Relaxed crystal structures

NaAs (P212121), relaxed in r2SCAN:
{"group": "P2_12_12_1", "cell": {"a": 5.908, "b": 6.235, "c": 10.471}, "sites": [["Na", "4a", 0.1131, 0.1, 0.4222], ["Na", "4a", 0.1532, 0.34, 0.7939], ["As", "4a", 0.1144, 0.5377, 0.539], ["As", "4a", 0.154, 0.1702, 0.1269]]}

NaSb (P21/c), relaxed in r2SCAN:
{"group": "P2_1/c", "cell": {"a": 6.79, "b": 6.336, "c": 12.476, "beta": 117.25}, "sites": [["Na", "4e", 0.2294, 0.399, 0.326], ["Na", "4e", 0.2336, 0.6626, 0.0401], ["Sb", "4e", 0.3062, 0.9015, 0.2958], ["Sb", "4e", 0.2929, 0.1618, 0.1047]]}

Na2ZnSn5 (I-42d), relaxed in r2SCAN:
{"group": "I-42d", "cell": {"a": 6.333, "c": 22.871}, "sites": [["Na", "8d", 0.6655, 0.25, 0.125], ["Zn", "4a", 0, 0, 0], ["Sn", "4b", 0, 0, 0.5], ["Sn", "16e", 0.1442, 0.3144, 0.0629]]}

Na2ZnSn5 (I-42d), relaxed in r2SCAN:
{"group": "I-42d", "cell": {"a": 6.362, "c": 22.453}, "sites": [["Na", "8d", 0.6587, 0.25, 0.125], ["Sn", "4a", 0, 0, 0], ["Zn", "4b", 0, 0, 0.5], ["Sn", "16e", 0.1703, 0.3419, 0.0649]]}

Na2ZnGe5 (I-42d), relaxed in r2SCAN:
{"group": "I-42d", "cell": {"a": 5.736, "c": 20.146}, "sites": [["Na", "8d", 0.6557, 0.25, 0.125], ["Ge", "4a", 0, 0, 0], ["Zn", "4b", 0, 0, 0.5], ["Ge", "16e", 0.1538, 0.3336, 0.0658]]}

Na3In2As3 (Pmmn), relaxed in r2SCAN:
{"group": "Pmmn", "origin": 2, "cell": {"a": 4.265, "b": 13.037, "c": 7.277}, "sites": [["Na", "2a", 0.25, 0.25, 0.6647], ["Na", "4e", 0.25, 0.5989, 0.6306], ["In", "4e", 0.25, 0.3959, 0.0208], ["As", "2a", 0.25, 0.25, 0.2657], ["As", "4e", 0.25, 0.5799, 0.2093]]}

Na3Al2As3 (Pmmn), relaxed in r2SCAN:
{"group": "Pmmn", "origin": 2, "cell": {"a": 4.081, "b": 12.45, "c": 7}, "sites": [["Na", "2a", 0.25, 0.25, 0.6601], ["Na", "4e", 0.25, 0.5961, 0.6347], ["Al", "4e", 0.25, 0.4012, 0.0187], ["As", "2a", 0.25, 0.25, 0.2354], ["As", "4e", 0.25, 0.5774, 0.197]]}

Na3Al2As3 (Cmcm), relaxed in r2SCAN:
{"group": "Cmcm", "cell": {"a": 4.057, "b": 15.247, "c": 11.669}, "sites": [["Na", "4b", 0, 0.5, 0], ["Na", "4c", 0, 0.9873, 0.25], ["Na", "4c", 0, 0.2728, 0.25], ["Al", "8f", 0, 0.6901, 0.0668], ["As", "8f", 0, 0.8531, 0.0543], ["As", "4c", 0, 0.618, 0.25]]}

NaGaSi2 (I-42d), relaxed in PBE:
{"group": "I-42d", "cell": {"a": 5.68, "c": 19.887}, "sites": [["Na", "8d", 0.6489, 0.25, 0.125], ["Ga", "4a", 0, 0, 0], ["Ga", "4b", 0, 0, 0.5], ["Si", "16e", 0.1415, 0.3337, 0.0673]]}

Na2MgSn5 (I-42d), relaxed in r2SCAN:
{"group": "I-42d", "cell": {"a": 6.405, "c": 23.585}, "sites": [["Na", "8d", 0.6633, 0.25, 0.125], ["Sn", "4a", 0, 0, 0], ["Mg", "4b", 0, 0, 0.5], ["Sn", "16e", 0.1605, 0.3346, 0.0682]]}

Na2ZnSi5 (I-42d), relaxed in PBE:
{"group": "I-42d", "cell": {"a": 5.619, "c": 19.523}, "sites": [["Na", "8d", 0.6448, 0.25, 0.125], ["Si", "4a", 0, 0, 0], ["Zn", "4b", 0, 0, 0.5], ["Si", "16e", 0.1421, 0.3313, 0.0662]]}

Na2Cu2ZnTe3 (Imm2), relaxed in r2SCAN:
{"group": "Imm2", "cell": {"a": 4.436, "b": 4.29, "c": 20.397}, "sites": [["Na", "2a", 0, 0, 0.85], ["Na", "2a", 0, 0, 0.4703], ["Cu", "2b", 0, 0.5, 0.0802], ["Cu", "2b", 0, 0.5, 0.5888], ["Zn", "2b", 0, 0.5, 0.2354], ["Te", "2a", 0, 0, 0.0081], ["Te", "2a", 0, 0, 0.6607], ["Te", "2a", 0, 0, 0.3141]]}

Na2Cu2MgTe3 (P63mc), relaxed in r2SCAN:
{"group": "P6_3mc", "cell": {"a": 4.416, "c": 24.608}, "sites": [["Na", "2a", 0, 0, 0.1655], ["Na", "2a", 0, 0, 0.3392], ["Cu", "2b", "1/3", "2/3", 0.7516], ["Cu", "2b", "1/3", "2/3", 0.4271], ["Mg", "2b", "1/3", "2/3", 0.0357], ["Te", "2b", "1/3", "2/3", 0.2525], ["Te", "2b", "1/3", "2/3", 0.9224], ["Te", "2b", "1/3", "2/3", 0.5822]]}

Na2Ag2MgTe3 (P63mc), relaxed in PBE:
{"group": "P6_3mc", "cell": {"a": 4.699, "c": 23.809}, "sites": [["Na", "2a", 0, 0, 0.165], ["Na", "2a", 0, 0, 0.3398], ["Ag", "2b", "1/3", "2/3", 0.7624], ["Ag", "2b", "1/3", "2/3", 0.4501], ["Mg", "2b", "1/3", "2/3", 0.0298], ["Te", "2b", "1/3", "2/3", 0.2446], ["Te", "2b", "1/3", "2/3", 0.9123], ["Te", "2b", "1/3", "2/3", 0.575]]}

Na2Zn2AlAs3 (P63mc), relaxed in PBE:
{"group": "P6_3mc", "cell": {"a": 4.155, "c": 23.83}, "sites": [["Na", "2a", 0, 0, 0.162], ["Na", "2a", 0, 0, 0.3492], ["Zn", "2b", "1/3", "2/3", 0.7555], ["Zn", "2b", "1/3", "2/3", 0.4566], ["Al", "2b", "1/3", "2/3", 0.0371], ["As", "2b", "1/3", "2/3", 0.2551], ["As", "2b", "1/3", "2/3", 0.9314], ["As", "2b", "1/3", "2/3", 0.5751]]}

Na2Zn3As2Te (P63mc), relaxed in PBE:
{"group": "P6_3mc", "cell": {"a": 4.241, "c": 24.504}, "sites": [["Na", "2a", 0, 0, 0.167], ["Na", "2a", 0, 0, 0.3472], ["Zn", "2b", "1/3", "2/3", 0.7572], ["Zn", "2b", "1/3", "2/3", 0.4406], ["Zn", "2b", "1/3", "2/3", 0.032], ["As", "2b", "1/3", "2/3", 0.2573], ["As", "2b", "1/3", "2/3", 0.9297], ["Te", "2b", "1/3", "2/3", 0.5786]]}

Na2Zn3As2Te (P63mc), relaxed in r2SCAN:
{"group": "P6_3mc", "cell": {"a": 4.195, "c": 24.146}, "sites": [["Na", "2a", 0, 0, 0.167], ["Na", "2a", 0, 0, 0.3465], ["Zn", "2b", "1/3", "2/3", 0.757], ["Zn", "2b", "1/3", "2/3", 0.4396], ["Zn", "2b", "1/3", "2/3", 0.0312], ["As", "2b", "1/3", "2/3", 0.2567], ["As", "2b", "1/3", "2/3", 0.9287], ["Te", "2b", "1/3", "2/3", 0.5781]]}
